Relaxed point defects in Lu3Hf2N4 (P-3m1)

Each is one defect in a periodic cell, named by the atoms that it adds and removes. Nearby atoms may have rearranged, and its site needn't be the most stable one. Unless it was free, the lattice is the bulk crystal's, which may come from another functional.

O in place of one N atom (Hf18Lu27N35O), relaxed in r2SCAN:
81
Lattice="-9.8915 0 0 4.9458 -8.5663 0 0 0 13.3564" pbc="T T T"
Lu 0 -5.712 0.002
Lu -8.242 -2.855 0.002
Lu -4.946 -2.854 0
Lu -1.65 -2.855 0.002
Lu -6.594 0 0
Lu -3.298 0 0
O -4.946 -6.663 1.374
N -1.664 -6.662 1.377
N 1.664 -6.662 1.377
N -6.587 -3.821 1.377
N -3.304 -3.821 1.377
N 0 -3.807 1.378
N -4.946 -0.952 1.379
N -8.252 -0.939 1.377
N -1.64 -0.939 1.377
Lu 0 -7.616 2.731
Lu -1.65 -4.76 2.729
Lu 1.65 -4.76 2.729
Lu -6.593 -1.903 2.731
Lu -3.299 -1.903 2.731
Lu 0 -1.902 2.729
Lu -3.271 -7.63 2.758
Lu 3.271 -7.63 2.758
Lu -4.946 -4.729 2.758
N -4.946 -8.556 4.137
N -1.656 -8.562 4.136
N 1.656 -8.562 4.136
N -6.585 -5.716 4.137
N -3.306 -5.716 4.137
N -4.946 -2.864 4.136
N 0 -5.71 4.153
N -1.648 -2.856 4.153
N 1.648 -2.856 4.153
Hf -4.946 -6.663 5.39
Hf -1.642 -6.66 5.402
Hf 1.642 -6.66 5.402
Hf -6.6 -3.802 5.402
Hf -3.291 -3.802 5.402
Hf 0 -3.807 5.393
Hf -8.242 -0.959 5.402
Hf -4.946 -0.952 5.402
Hf -1.65 -0.959 5.402
Hf -3.296 -7.615 7.962
Hf 0 -7.617 7.954
Hf 3.296 -7.615 7.962
Hf -4.946 -4.757 7.962
Hf -1.648 -4.759 7.958
Hf 1.648 -4.759 7.958
Hf -6.592 -1.902 7.954
Hf -3.299 -1.902 7.954
Hf 0 -1.905 7.958
N -1.651 -8.565 9.206
N 1.651 -8.565 9.206
N 4.946 -8.565 9.203
N -3.298 -5.712 9.203
N 0 -5.71 9.212
N 3.298 -5.712 9.203
N -4.946 -2.859 9.206
N -1.647 -2.856 9.212
N 1.647 -2.856 9.212
Lu -4.946 -6.663 10.626
Lu -1.645 -6.665 10.622
Lu 1.645 -6.665 10.622
Lu -6.595 -3.803 10.622
Lu -3.297 -3.803 10.622
Lu 0 -3.807 10.625
Lu -8.239 -0.954 10.622
Lu -4.946 -0.952 10.63
Lu -1.652 -0.954 10.622
N -3.305 -7.61 11.993
N 0 -7.614 11.978
N 3.305 -7.61 11.993
N -4.946 -4.768 11.993
N -1.656 -4.763 11.99
N 1.656 -4.763 11.99
N -6.595 -1.904 11.978
N -3.297 -1.904 11.978
N 0 -1.895 11.99
Lu -3.271 -5.696 13.329
Lu 3.271 -5.696 13.329
Lu 0 -0.03 13.329
